Relaxed structures: P63/m LaBr3(10-11) on Fd-3m Si(110)

2 cells of LaBr3(10-11) on 6 of Si(110), with [1-210] along [1-10]; the film is strained by −1.3% and −3.7% in the plane and +2.2% along its normal. The learned potential PET-MAD placed the film on the substrate, for up to three pairs of terminations. DFT then relaxed up to 6 Å on each side of the interface, with the rest of the substrate held and the rest of the film rigid, and the same atoms of each slab alone.

The interface (60 Br, 12 H, 20 La and 144 Si atoms), relaxed in r2SCAN+rVV10:
236
Lattice="7.6806 0 0 0 16.293 0 0 0 56" pbc="T T F"
H 0.008 2.223 6.692
H 3.848 2.223 6.692
H 1.932 4.58 6.691
H 5.772 4.58 6.691
H 0.008 7.654 6.692
H 3.848 7.654 6.692
H 1.932 10.011 6.691
H 5.772 10.011 6.691
H 0.008 13.085 6.692
H 3.848 13.085 6.692
H 1.932 15.443 6.691
H 5.772 15.443 6.691
Si 1.927 0.02 7.907
Si 5.768 0.02 7.907
Si 0.008 1.355 7.908
Si 3.849 1.355 7.908
Si 1.927 5.451 7.907
Si 5.768 5.451 7.907
Si 0.008 6.786 7.908
Si 3.849 6.786 7.908
Si 1.927 10.882 7.907
Si 5.768 10.882 7.907
Si 0.008 12.217 7.908
Si 3.849 12.217 7.908
Si 0.006 2.723 9.808
Si 3.846 2.723 9.808
Si 1.927 4.077 9.806
Si 5.767 4.077 9.806
Si 0.006 8.154 9.808
Si 3.846 8.154 9.808
Si 1.927 9.508 9.806
Si 5.767 9.508 9.806
Si 0.006 13.585 9.808
Si 3.846 13.585 9.808
Si 1.927 14.939 9.806
Si 5.767 14.939 9.806
Si 1.922 0.004 11.721
Si 5.763 0.004 11.721
Si 0.004 1.359 11.72
Si 3.844 1.359 11.72
Si 1.922 5.435 11.721
Si 5.763 5.435 11.721
Si 0.004 6.79 11.72
Si 3.844 6.79 11.72
Si 1.922 10.866 11.721
Si 5.763 10.866 11.721
Si 0.004 12.221 11.72
Si 3.844 12.221 11.72
Si 0 2.716 13.635
Si 3.84 2.716 13.635
Si 1.92 4.073 13.635
Si 5.76 4.073 13.635
Si 0 8.146 13.635
Si 3.84 8.146 13.635
Si 1.92 9.504 13.635
Si 5.76 9.504 13.635
Si 0 13.578 13.635
Si 3.84 13.578 13.635
Si 1.92 14.935 13.635
Si 5.76 14.935 13.635
Si 1.92 0 15.555
Si 5.76 0 15.555
Si 0 1.358 15.555
Si 3.84 1.358 15.555
Si 1.92 5.431 15.555
Si 5.76 5.431 15.555
Si 0 6.789 15.555
Si 3.84 6.789 15.555
Si 1.92 10.862 15.555
Si 5.76 10.862 15.555
Si 0 12.22 15.555
Si 3.84 12.22 15.555
Si 0 2.716 17.475
Si 3.84 2.716 17.475
Si 1.92 4.073 17.475
Si 5.76 4.073 17.475
Si 0 8.146 17.475
Si 3.84 8.146 17.475
Si 1.92 9.504 17.475
Si 5.76 9.504 17.475
Si 0 13.578 17.475
Si 3.84 13.578 17.475
Si 1.92 14.935 17.475
Si 5.76 14.935 17.475
Si 1.92 0 19.395
Si 5.76 0 19.395
Si 0 1.358 19.395
Si 3.84 1.358 19.395
Si 1.92 5.431 19.395
Si 5.76 5.431 19.395
Si 0 6.789 19.395
Si 3.84 6.789 19.395
Si 1.92 10.862 19.395
Si 5.76 10.862 19.395
Si 0 12.22 19.395
Si 3.84 12.22 19.395
Si 0 2.716 21.315
Si 3.84 2.716 21.315
Si 1.92 4.073 21.315
Si 5.76 4.073 21.315
Si 0 8.146 21.315
Si 3.84 8.146 21.315
Si 1.92 9.504 21.315
Si 5.76 9.504 21.315
Si 0 13.578 21.315
Si 3.84 13.578 21.315
Si 1.92 14.935 21.315
Si 5.76 14.935 21.315
Si 1.92 0 23.235
Si 5.76 0 23.235
Si 0 1.358 23.235
Si 3.84 1.358 23.235
Si 1.92 5.431 23.235
Si 5.76 5.431 23.235
Si 0 6.789 23.235
Si 3.84 6.789 23.235
Si 1.92 10.862 23.235
Si 5.76 10.862 23.235
Si 0 12.22 23.235
Si 3.84 12.22 23.235
Si 5.792 4.033 25.116
Si 1.904 9.494 25.124
Si 3.836 13.589 25.137
Si 0.036 2.666 25.176
Si 3.85 2.691 25.2
Si 1.93 4.059 25.167
Si 3.847 8.149 25.165
Si 7.647 8.162 25.162
Si 5.736 9.561 25.226
Si 7.656 13.572 25.174
Si 1.917 14.927 25.175
Si 5.747 14.945 25.15
Si 5.859 5.425 26.98
Si 3.876 6.688 27.038
Si 1.857 10.958 26.953
Si 5.785 0.022 27.067
Si 0.086 1.286 27.101
Si 1.864 5.487 27.085
Si 7.677 6.921 27.147
Si 3.787 12.284 27.105
Si 7.597 12.252 27.121
Si 3.85 1.373 27.175
Si 5.683 10.851 27.25
Si 2.011 16.183 27.169
Si 1.936 3.743 28.617
Si 1.768 9.368 28.616
Si 5.88 3.841 28.683
Si 3.87 8.289 28.723
Si 3.591 14 28.713
Si 5.797 14.801 28.863
Si 0.043 13.508 29.102
Si 0.063 2.441 29.155
Si 3.903 2.64 29.206
Si 7.607 8.097 29.207
Si 5.736 9.586 29.28
Si 1.712 15.212 29.385
Br 6.215 5.44 30.39
Br 2.329 10.869 30.468
Br 3.162 7.162 30.811
Br 5.822 15.996 30.879
Br 1.305 4.183 31.755
Br 5.027 12.474 31.812
La 0.223 12.43 32.023
La 0.591 1.151 32.104
La 4.139 4.262 32.055
La 4.422 9.505 32.452
Br 3.515 1.391 32.718
Br 7.402 9.556 32.683
Br 1.669 14.762 33.203
Br 5.558 6.659 33.49
Br 6.384 3.132 33.707
Br 2.512 11.422 33.956
Br 2.32 7.856 34.241
Br 6.182 15.965 34.273
Br 3.036 4.39 34.88
Br 6.863 12.558 34.89
Br 1.331 1.419 35.412
Br 5.165 9.643 35.496
La 4.369 1.745 35.721
La 0.534 9.912 35.741
La 4.373 6.748 36.328
La 0.532 14.894 36.328
Br 7.415 7.08 36.56
Br 3.574 15.227 36.56
Br 5.644 4.132 37.314
Br 1.803 12.278 37.314
Br 6.439 0.731 37.759
Br 2.599 8.878 37.759
Br 2.315 5.347 38.145
Br 6.155 13.493 38.145
Br 3.11 1.947 38.588
Br 6.95 10.094 38.588
Br 5.177 7.144 39.345
Br 1.337 15.291 39.345
La 0.537 7.478 39.575
La 4.377 15.625 39.575
La 4.373 4.308 40.19
La 0.532 12.454 40.19
Br 7.415 4.64 40.422
Br 3.574 12.787 40.422
Br 5.644 1.692 41.176
Br 1.803 9.838 41.176
Br 2.599 6.438 41.62
Br 6.439 14.584 41.62
Br 2.315 2.907 42.007
Br 6.155 11.053 42.007
Br 6.95 7.654 42.45
Br 3.11 15.8 42.45
Br 5.177 4.704 43.207
Br 1.337 12.851 43.207
La 0.537 5.038 43.437
La 4.377 13.185 43.437
La 4.38 1.861 44.043
La 0.539 10.008 44.043
Br 7.425 2.162 44.26
Br 3.584 10.308 44.26
Br 1.861 7.357 44.995
Br 5.701 15.504 44.995
Br 2.582 3.937 45.558
Br 6.423 12.084 45.558
Br 2.291 0.333 45.794
Br 6.132 8.479 45.794
Br 6.93 5.096 46.251
Br 3.09 13.242 46.251
Br 5.219 2.171 47.059
Br 1.379 10.317 47.059
La 0.582 2.346 47.316
La 4.422 10.492 47.316
La 0.567 7.37 47.759
La 4.407 15.517 47.759
Br 3.348 7.852 48.566
Br 7.189 15.998 48.566
Br 1.004 4.66 49.214
Br 4.844 12.806 49.214
Br 2.67 1.043 49.33
Br 6.51 9.19 49.33

The strained slab of P63/m LaBr3(10-11) alone (60 Br and 20 La atoms), relaxed in r2SCAN+rVV10:
80
Lattice="7.6806 0 0 0 16.293 0 0 0 32" pbc="T T F"
Br 6.056 2.53 6.578
Br 2.215 10.674 6.579
Br 3.842 7.037 6.707
Br 0 15.184 6.71
Br 1.521 3.903 7.391
Br 5.36 12.05 7.391
La 4.32 4.339 8.121
La 0.479 12.484 8.121
La 0.451 1.226 8.565
La 4.291 9.371 8.564
Br 3.494 1.393 8.813
Br 7.334 9.538 8.814
Br 5.639 6.612 9.649
Br 1.797 14.759 9.648
Br 6.43 3.246 10.099
Br 2.589 11.391 10.099
Br 2.285 7.789 10.32
Br 6.125 15.936 10.32
Br 3.005 4.372 10.88
Br 6.845 12.518 10.881
Br 1.281 1.43 11.621
Br 5.121 9.577 11.62
La 4.326 1.716 11.822
La 0.485 9.863 11.822
La 4.33 6.692 12.445
La 0.49 14.839 12.445
Br 7.372 7.025 12.676
Br 3.531 15.172 12.676
Br 5.601 4.076 13.43
Br 1.76 12.223 13.43
Br 6.396 0.676 13.875
Br 2.556 8.822 13.875
Br 2.272 5.292 14.261
Br 6.112 13.438 14.261
Br 3.067 1.892 14.704
Br 6.907 10.038 14.704
Br 5.134 7.089 15.461
Br 1.294 15.235 15.461
La 0.494 7.423 15.692
La 4.334 15.569 15.692
La 4.33 4.252 16.306
La 0.49 12.399 16.306
Br 7.372 4.585 16.538
Br 3.531 12.732 16.538
Br 5.601 1.636 17.292
Br 1.76 9.783 17.292
Br 2.556 6.383 17.737
Br 6.396 14.529 17.737
Br 2.272 2.851 18.123
Br 6.112 10.998 18.123
Br 6.907 7.598 18.566
Br 3.067 15.745 18.566
Br 5.134 4.649 19.323
Br 1.294 12.795 19.323
La 0.494 4.983 19.554
La 4.334 13.13 19.554
La 4.337 1.806 20.159
La 0.497 9.953 20.159
Br 7.382 2.107 20.377
Br 3.541 10.253 20.377
Br 1.818 7.302 21.111
Br 5.658 15.448 21.111
Br 2.539 3.882 21.674
Br 6.38 12.028 21.674
Br 2.248 0.277 21.91
Br 6.089 8.424 21.91
Br 6.887 5.04 22.367
Br 3.047 13.187 22.367
Br 5.176 2.116 23.175
Br 1.336 10.262 23.175
La 0.539 2.29 23.433
La 4.379 10.437 23.433
La 0.524 7.315 23.875
La 4.364 15.462 23.875
Br 3.305 7.796 24.683
Br 7.146 15.943 24.683
Br 0.961 4.604 25.331
Br 4.801 12.751 25.331
Br 2.627 0.988 25.446
Br 6.467 9.134 25.446
